Relaxed structures: R-3m TlBiTe2(10-14) on F-43m AlP(110)

3 cells of TlBiTe2(10-14) on 6 of AlP(110), with [20-2-1] along [1-1-1]; the film is strained by +0.7% and −1.6% in the plane and +0.2% along its normal. The learned potential PET-MAD placed the film on the substrate, for up to three pairs of terminations. DFT then relaxed up to 6 Å on each side of the interface, with the rest of the substrate held and the rest of the film rigid, and the same atoms of each slab alone.

The interface (60 Al, 21 Bi, 60 P, 42 Te and 21 Tl atoms), relaxed in r2SCAN+rVV10:
204
Lattice="7.7267 5.4636 0 -7.7267 10.9272 0 0 0 53.76" pbc="T T F"
P -0.005 1.223 6.887
P -3.868 6.686 6.887
P -0.005 6.686 6.887
P 3.858 6.686 6.887
P -3.868 12.15 6.887
P -0.005 12.15 6.887
Al 1.927 2.326 7.494
Al -1.936 7.79 7.494
Al 1.927 7.79 7.494
Al 5.791 7.79 7.494
Al -1.936 13.253 7.494
Al 1.927 13.253 7.494
Al -0.001 0.003 8.909
Al -3.864 5.466 8.909
Al -0.001 5.466 8.909
Al 3.862 5.466 8.909
Al -3.864 10.93 8.909
Al -0.001 10.93 8.909
P -1.934 4.099 9.004
P 1.93 4.099 9.004
P 5.793 4.099 9.004
P -5.797 9.562 9.004
P -1.934 9.562 9.004
P 1.93 9.562 9.004
P 0 1.342 10.902
Al 1.933 2.717 10.941
P -3.863 6.806 10.902
P 0 6.806 10.902
P 3.863 6.806 10.902
Al -1.93 8.181 10.941
Al 1.933 8.181 10.941
Al 5.796 8.181 10.941
P -3.863 12.269 10.902
P 0 12.269 10.902
Al -1.93 13.644 10.941
Al 1.933 13.644 10.941
Al 0 0 12.849
P -1.932 4.098 12.849
P 1.932 4.098 12.849
P 5.795 4.098 12.849
Al -3.863 5.464 12.849
Al 0 5.464 12.849
Al 3.863 5.464 12.849
P -5.795 9.561 12.849
P -1.932 9.561 12.849
P 1.932 9.561 12.849
Al -3.863 10.927 12.849
Al 0 10.927 12.849
P 0 1.366 14.78
Al -1.932 2.732 14.78
Al 1.932 2.732 14.78
P -3.863 6.83 14.78
P 0 6.83 14.78
P 3.863 6.83 14.78
Al -5.795 8.195 14.78
Al -1.932 8.195 14.78
Al 1.932 8.195 14.78
P -3.863 12.293 14.78
P 0 12.293 14.78
Al -1.932 13.659 14.78
Al 0 0 16.712
P -1.932 4.098 16.712
P 1.932 4.098 16.712
P 5.795 4.098 16.712
Al -3.863 5.464 16.712
Al 0 5.464 16.712
Al 3.863 5.464 16.712
P -5.795 9.561 16.712
P -1.932 9.561 16.712
P 1.932 9.561 16.712
Al -3.863 10.927 16.712
Al 0 10.927 16.712
P 0 1.366 18.644
Al -1.932 2.732 18.644
Al 1.932 2.732 18.644
P -3.863 6.83 18.644
P 0 6.83 18.644
P 3.863 6.83 18.644
Al -5.795 8.195 18.644
Al -1.932 8.195 18.644
Al 1.932 8.195 18.644
P -3.863 12.293 18.644
P 0 12.293 18.644
Al -1.932 13.659 18.644
Al 0.002 0.005 20.593
P -1.925 4.088 20.573
P 1.944 4.091 20.59
Al 0.014 5.445 20.551
Al 3.881 5.457 20.566
P -5.803 9.558 20.582
P -1.944 9.573 20.564
P 1.92 9.559 20.569
Al -3.876 10.936 20.573
Al -0.011 10.94 20.601
Al 3.853 10.901 20.553
P -1.92 15.015 20.595
P 0.01 6.874 22.425
Al -1.967 8.143 22.444
Al -1.9 2.707 22.494
Al 1.925 2.725 22.535
P -3.891 6.812 22.457
P 3.864 6.857 22.51
Al 1.927 8.247 22.539
P -3.844 12.345 22.479
Al 1.913 13.642 22.519
P 0.017 1.353 22.574
P -0.015 12.271 22.567
Al -1.89 13.712 22.599
Al 3.979 5.156 24.092
P -1.939 4.258 24.291
Al 0.064 5.55 24.325
P -1.969 9.489 24.343
Al -3.933 10.828 24.255
Al -0.004 10.794 24.441
Al 3.733 10.923 24.37
Al 0.083 16.219 24.393
P 1.917 4.109 24.477
P -5.763 9.383 24.502
P 1.931 9.47 24.518
P -1.858 14.924 24.627
Te -1.9 2.975 26.399
Te 0.162 6.626 26.744
Te -3.966 6.445 26.81
Bi -1.991 8.634 26.921
Bi -3.921 11.392 26.944
Te 0.773 0.714 26.962
Te -0.47 11.514 26.993
Bi 1.203 3.598 27.188
Tl 3.548 6.46 27.301
Tl 1.944 9.343 27.447
Tl 1.428 13.948 27.363
Te 4.224 3.255 27.586
Tl -2.619 4.594 29.502
Te 0.656 4.089 30.375
Te -1.879 7.802 30.372
Tl -0.089 0.82 30.483
Te 4.267 6.657 30.487
Bi 3.759 3.436 30.59
Tl -5.189 8.101 30.567
Te -4.484 11.34 30.634
Bi 1.144 7.207 30.706
Te 1.736 10.302 30.737
Bi -1.393 10.876 30.702
Te -0.862 13.955 30.686
Te 3.768 3.578 33.675
Te 1.192 7.221 33.675
Te -1.383 10.863 33.675
Tl 0.422 3.95 33.784
Bi 4.289 6.68 33.782
Tl -2.154 7.593 33.784
Bi 1.713 10.322 33.782
Tl -4.729 11.235 33.784
Bi -0.863 13.965 33.782
Te -0.338 0.674 33.886
Te -2.913 4.316 33.886
Te -5.489 7.959 33.886
Te 4.278 6.67 36.943
Te 1.702 10.313 36.943
Te -0.873 13.955 36.943
Bi -0.353 0.666 37.05
Bi -2.928 4.309 37.05
Bi -5.504 7.951 37.05
Tl 3.507 3.4 37.051
Tl 0.932 7.043 37.051
Tl -1.644 10.685 37.051
Te 0.172 3.766 37.153
Te -2.403 7.409 37.153
Te -4.979 11.051 37.153
Te -0.363 0.657 40.21
Te -2.939 4.299 40.21
Te -5.515 7.942 40.21
Bi 0.157 3.759 40.317
Tl 4.017 6.492 40.318
Bi -2.418 7.401 40.317
Tl 1.442 10.135 40.318
Bi -4.994 11.043 40.317
Tl -1.134 13.777 40.318
Te 3.258 3.216 40.42
Te 0.682 6.859 40.42
Te -1.893 10.501 40.42
Te 0.062 3.683 43.519
Te -2.513 7.325 43.519
Te -5.089 10.967 43.519
Tl 7.04 5.886 43.624
Tl 4.465 9.528 43.624
Tl 1.889 13.17 43.624
Bi 3.113 3.111 43.673
Te 3.688 6.247 43.66
Bi 0.537 6.753 43.673
Te 1.112 9.889 43.66
Bi -2.038 10.396 43.673
Te -1.463 13.532 43.66
Bi 3.801 6.334 46.611
Bi 1.226 9.976 46.611
Bi -1.35 13.619 46.611
Te 3.197 3.168 46.709
Te 0.621 6.811 46.709
Te -1.954 10.453 46.709
Tl -0.138 3.545 46.912
Te 6.791 5.712 46.924
Tl -2.713 7.187 46.912
Te 4.215 9.354 46.924
Tl -5.289 10.829 46.912
Te 1.64 12.996 46.924

The strained slab of R-3m TlBiTe2(10-14) alone (21 Bi, 42 Te and 21 Tl atoms), relaxed in r2SCAN+rVV10:
84
Lattice="7.7267 5.4636 0 -7.7267 10.9272 0 0 0 33.6" pbc="T T F"
Te 0.22 1.057 6.928
Te -2.356 4.699 6.928
Te -4.931 8.341 6.929
Tl 4.592 6.88 7.003
Tl 2.016 10.522 7.003
Tl -0.559 14.165 7.003
Te 3.812 3.596 7.142
Te 1.236 7.238 7.142
Te -1.339 10.881 7.142
Bi 0.648 4.092 7.277
Bi -1.928 7.735 7.277
Bi -4.503 11.377 7.277
Tl -0.025 0.882 10.183
Bi 3.901 3.659 10.178
Te 0.754 4.165 10.22
Tl -2.6 4.524 10.183
Bi 1.325 7.301 10.178
Te -1.822 7.808 10.22
Tl -5.176 8.167 10.183
Bi -1.25 10.944 10.178
Te -4.397 11.45 10.22
Te 4.375 6.725 10.339
Te 1.8 10.368 10.339
Te -0.776 14.01 10.339
Te 3.765 3.566 13.426
Te 1.19 7.208 13.426
Te -1.386 10.851 13.426
Tl 0.419 3.938 13.534
Bi 4.286 6.668 13.533
Tl -2.156 7.58 13.534
Bi 1.71 10.31 13.533
Tl -4.732 11.223 13.534
Bi -0.865 13.952 13.533
Te -0.34 0.662 13.636
Te -2.916 4.304 13.636
Te -5.491 7.946 13.636
Te 4.275 6.658 16.693
Te 1.699 10.301 16.693
Te -0.876 13.943 16.693
Bi -0.355 0.654 16.8
Tl 3.505 3.388 16.802
Bi -2.931 4.296 16.8
Tl 0.929 7.03 16.802
Bi -5.506 7.939 16.8
Tl -1.646 10.673 16.802
Te 0.169 3.754 16.903
Te -2.406 7.396 16.903
Te -4.982 11.039 16.903
Te -0.366 0.644 19.96
Te -2.942 4.287 19.96
Te -5.517 7.929 19.96
Bi 0.155 3.746 20.067
Tl 4.015 6.48 20.069
Bi -2.421 7.389 20.067
Tl 1.439 10.123 20.069
Bi -4.997 11.031 20.067
Tl -1.137 13.765 20.069
Te 3.255 3.204 20.17
Te 0.679 6.846 20.17
Te -1.896 10.489 20.17
Te 0.06 3.67 23.27
Te -2.516 7.313 23.27
Te -5.092 10.955 23.27
Bi 3.11 3.099 23.424
Tl 7.038 5.873 23.375
Te 3.685 6.235 23.411
Bi 0.535 6.741 23.424
Tl 4.462 9.516 23.375
Te 1.109 9.877 23.411
Bi -2.041 10.384 23.424
Tl 1.887 13.158 23.375
Te -1.466 13.52 23.411
Bi 3.798 6.322 26.362
Bi 1.223 9.964 26.362
Bi -1.353 13.607 26.362
Te 3.194 3.156 26.459
Te 0.618 6.799 26.459
Te -1.957 10.441 26.459
Tl -0.141 3.532 26.663
Te 6.788 5.699 26.675
Tl -2.716 7.175 26.663
Te 4.213 9.342 26.675
Tl -5.292 10.817 26.663
Te 1.637 12.984 26.675
